Relaxed crystal structures

LiTlCd2Te4 (I-42m), relaxed in r2SCAN+rVV10:
{"group": "I-42m", "cell": {"a": 6.483, "c": 12.977}, "sites": [["Li", "2a", 0, 0, 0], ["Cd", "4d", 0, 0.5, 0.25], ["Tl", "2b", 0, 0, 0.5], ["Te", "8i", 0.2408, 0.2408, 0.1235]]}

Mg3CdTe4 (I-42m), relaxed in r2SCAN+rVV10:
{"group": "I-42m", "cell": {"a": 6.459, "c": 12.913}, "sites": [["Mg", "2a", 0, 0, 0], ["Mg", "4d", 0, 0.5, 0.25], ["Cd", "2b", 0, 0, 0.5], ["Te", "8i", 0.2468, 0.2468, 0.1264]]}

Li2CdTiTe4 (I-42m), relaxed in r2SCAN+rVV10:
{"group": "I-42m", "cell": {"a": 6.285, "c": 12.735}, "sites": [["Ti", "2a", 0, 0, 0], ["Li", "4d", 0, 0.5, 0.25], ["Cd", "2b", 0, 0, 0.5], ["Te", "8i", 0.2342, 0.2342, 0.1238]]}

NaTlCd2Te4 (I-42m), relaxed in r2SCAN+rVV10:
{"group": "I-42m", "cell": {"a": 6.716, "c": 13.004}, "sites": [["Na", "2a", 0, 0, 0], ["Cd", "4d", 0, 0.5, 0.25], ["Tl", "2b", 0, 0, 0.5], ["Te", "8i", 0.2578, 0.2578, 0.1308]]}

Cd4PoTe3 (I-42m), relaxed in r2SCAN+rVV10:
{"group": "I-42m", "cell": {"a": 6.563, "c": 13.128}, "sites": [["Po", "2a", 0, 0, 0], ["Te", "4d", 0, 0.5, 0.25], ["Te", "2b", 0, 0, 0.5], ["Cd", "8i", 0.2548, 0.2548, 0.127]]}

Li2CdSnTe4 (I-42m), relaxed in r2SCAN+rVV10:
{"group": "I-42m", "cell": {"a": 6.352, "c": 12.806}, "sites": [["Sn", "2a", 0, 0, 0], ["Li", "4d", 0, 0.5, 0.25], ["Cd", "2b", 0, 0, 0.5], ["Te", "8i", 0.2445, 0.2445, 0.1311]]}
